Relaxed structures: NiGaF6

In NiGaF6, the spins of the Ni atoms were started parallel, alternating in sign from one plane of Ni to the next, or absent. Indices refer to the conventional cell of the ordered crystal (R-3). On the hexagonal axes of the simpler crystal in which Ni and Ga aren't told apart, (0001) is of the type {0001} and (10-10) is of the type {10-10}. The atoms, the lattice and the sizes of the moments relaxed in each state.

NiGaF6 (R-3), spins alternating (0001) planes, relaxed in PBEsol (GPAW):
{"group": "R-3", "cell": {"a": 4.854, "c": 13.089}, "sites": [["F", "18f", 0.007, 0.3647, 0.7492], ["Ga", "3b", 0, 0, 0.5], ["Ni", "3a", 0, 0, 0]]}

NiGaF6 (started in R-3), spins alternating (10-10) planes, relaxed in PBEsol (GPAW):
{"group": "P-1", "cell": {"a": 4.812, "b": 4.816, "c": 5.151, "alpha": 62.14, "beta": 63.94, "gamma": 61.71}, "sites": [["F", "2i", 0.1058, 0.3781, 0.7568], ["F", "2i", 0.238, 0.901, 0.2456], ["F", "2i", 0.3945, 0.747, 0.7457], ["Ga", "1h", 0.5, 0.5, 0.5], ["Ni", "1a", 0, 0, 0]]}

NiGaF6 (started in R-3), spins alternating (10-11) planes, relaxed in PBEsol (GPAW):
{"group": "P-1", "cell": {"a": 4.814, "b": 4.816, "c": 5.148, "alpha": 62.14, "beta": 89.81, "gamma": 61.73}, "sites": [["F", "2i", 0.1056, 0.1345, 0.2433], ["F", "2i", 0.2387, 0.1462, 0.7547], ["F", "2i", 0.3942, 0.4927, 0.2543], ["Ga", "1f", 0.5, 0, 0.5], ["Ni", "1a", 0, 0, 0]]}

NiGaF6 (R-3), no spin, relaxed in PBEsol (GPAW):
{"group": "R-3", "cell": {"a": 4.882, "c": 13.091}, "sites": [["F", "18f", 0.0079, 0.6371, 0.7492], ["Ga", "3b", 0, 0, 0.5], ["Ni", "3a", 0, 0, 0]]}
